Relaxed surfaces of YPt2B2C (I4/mmm)

Miller indices refer to the conventional cell with roughly a = 3.8 Å, c = 10.7 Å. A slab's termination, or an adsorbate's site, needn't be the most stable one. Unless it was free, the lattice is the bulk crystal's, which may come from another functional.

A (112) slab (10 B, 5 C, 10 Pt and 5 Y atoms), relaxed in r2SCAN:
30
Lattice="5.3421 0 0 0 6.0261 0 0 0 26.1835" pbc="T T F"
B 0 3.634 7.853
Pt 1.333 2.083 8.33
Pt 4.009 2.083 8.33
C 0 5.019 8.264
Y 2.671 4.873 8.464
B 0 0.356 8.863
B 2.671 2.355 9.974
Pt 1.335 0.618 10.671
Pt 4.007 0.618 10.671
Y 0 3.585 10.717
C 2.671 3.624 10.765
B 2.671 4.979 11.362
B 0 1.154 12.419
C 0 2.474 13.092
Y 2.671 2.474 13.092
Pt 1.331 5.487 13.092
Pt 4.011 5.487 13.092
B 0 3.795 13.764
B 2.671 5.996 14.821
C 2.671 1.324 15.419
Y 0 1.363 15.466
Pt 1.335 4.33 15.512
Pt 4.007 4.33 15.512
B 2.671 2.594 16.209
B 0 4.592 17.32
Y 2.671 0.075 17.72
Pt 1.333 2.865 17.853
Pt 4.009 2.865 17.853
C 0 5.955 17.919
B 0 1.315 18.331

A (110) slab (20 B, 10 C, 20 Pt and 10 Y atoms), relaxed in r2SCAN:
60
Lattice="5.3421 0 0 0 10.8035 0 0 0 28.6553" pbc="T T F"
Pt 1.336 2.701 7.666
Pt 4.007 2.701 7.666
B 2.671 1.565 8.861
B 0 3.837 8.861
C 2.671 0.085 9.019
C 0 5.317 9.019
Y 0 0.161 9.119
Y 2.671 5.241 9.119
B 0 6.728 9.264
B 2.671 9.477 9.264
Pt 1.336 8.103 10.135
Pt 4.007 8.103 10.135
Pt 1.336 2.701 10.4
Pt 4.007 2.701 10.4
B 2.671 6.908 11.524
B 0 9.298 11.524
Y 2.671 0.049 11.7
B 0 1.458 11.716
B 2.671 3.944 11.716
Y 0 5.353 11.7
C 2.671 5.423 11.657
C 0 10.782 11.657
Pt 1.336 8.103 12.906
Pt 4.007 8.103 12.906
Pt 1.336 2.701 13.064
Pt 4.007 2.701 13.064
B 0 6.88 14.241
B 2.671 9.326 14.241
Y 0 0 14.328
C 2.671 0 14.328
C 0 5.402 14.328
Y 2.671 5.402 14.328
B 2.671 1.478 14.414
B 0 3.924 14.414
Pt 1.336 8.103 15.592
Pt 4.007 8.103 15.592
Pt 1.336 2.701 15.749
Pt 4.007 2.701 15.749
B 2.671 6.86 16.939
B 0 9.346 16.939
C 0 0.022 16.999
C 2.671 5.38 16.999
Y 0 5.45 16.956
Y 2.671 10.755 16.956
B 0 1.506 17.131
B 2.671 3.896 17.131
Pt 1.336 8.103 18.256
Pt 4.007 8.103 18.256
Pt 1.336 2.701 18.52
Pt 4.007 2.701 18.52
B 2.671 1.326 19.391
B 0 4.076 19.391
Y 2.671 5.562 19.536
Y 0 10.643 19.536
C 0 5.487 19.636
C 2.671 10.718 19.636
B 0 6.967 19.795
B 2.671 9.239 19.795
Pt 1.336 8.103 20.989
Pt 4.007 8.103 20.989

A (213) slab (28 B, 14 C, 28 Pt and 14 Y atoms), relaxed in r2SCAN:
84
Lattice="8.4466 0 0 -1.6893 11.9331 0 0 0 26.0058" pbc="T T F"
B 1.781 7.538 8.027
Y -1.397 11.831 8.008
B 2.465 1.529 8.056
Pt 0.829 2.793 8.221
Pt 0.067 8.825 8.238
C 1.856 6.174 8.449
C 2.608 0.134 8.463
Pt 3.414 3.272 8.811
Pt 2.651 9.264 8.789
B 1.749 4.784 8.961
B 0.953 10.657 8.992
B 7.492 2.237 9.142
Y 4.215 6.662 9.324
B 6.743 8.324 9.332
Y 4.915 0.669 9.36
Pt 5.983 3.634 9.585
Pt 5.148 9.668 9.551
C 7.492 0.956 9.893
C 6.706 7.001 9.973
Pt 0.022 4.338 10.28
Pt -0.821 10.176 10.384
B 6.722 5.617 10.495
B 5.885 11.568 10.557
Y 0.784 7.313 10.665
Y 1.671 1.543 10.777
B 4.273 3.088 10.759
B 3.395 9.084 10.776
Pt 2.573 4.598 11.06
Pt 1.71 10.519 11.097
C 4.179 1.794 11.522
C 3.385 7.784 11.513
Pt 5.08 4.994 11.817
Pt 4.227 10.93 11.84
B 4.194 0.438 12.126
B 3.401 6.434 12.119
Y 6.738 2.196 12.24
B 0.829 3.904 12.303
Y 5.912 8.095 12.267
B 0.03 9.77 12.416
Pt 6.761 11.309 12.615
Pt 7.592 5.294 12.654
C 0.83 2.553 12.945
C 0.014 8.435 13.061
Pt 1.699 5.695 13.352
Pt 0.841 11.612 13.39
B 0.815 1.219 13.59
Y 3.379 2.894 13.739
B 0.015 7.085 13.703
Y 2.554 8.793 13.766
B 5.89 4.555 13.886
B 5.097 10.551 13.88
Pt 5.064 0.058 14.166
Pt 4.211 5.995 14.189
C 5.906 3.204 14.493
C 5.112 9.195 14.484
Pt 7.581 0.47 14.909
Pt 6.718 6.391 14.946
B 5.896 1.904 15.23
B 5.018 7.901 15.246
Y -0.827 9.446 15.228
Y 0.061 3.675 15.341
B 1.717 11.354 15.448
B 2.57 5.372 15.51
Pt 1.666 0.813 15.622
Pt 0.823 6.651 15.726
C 2.585 3.987 16.033
C 1.799 10.033 16.113
Pt 3.308 7.355 16.421
Pt 4.143 1.32 16.455
Y 4.377 10.32 16.646
B 2.549 2.664 16.674
Y 5.076 4.327 16.682
B 1.799 8.752 16.864
B 8.339 0.332 17.013
B 7.542 6.205 17.045
Pt 6.64 1.725 17.217
Pt 5.878 7.717 17.195
C 6.683 10.855 17.543
C 7.436 4.815 17.557
Pt 0.777 2.164 17.768
Pt 0.016 8.195 17.785
B 6.827 9.459 17.95
B 7.51 3.45 17.979
Y 0.553 11.091 17.998
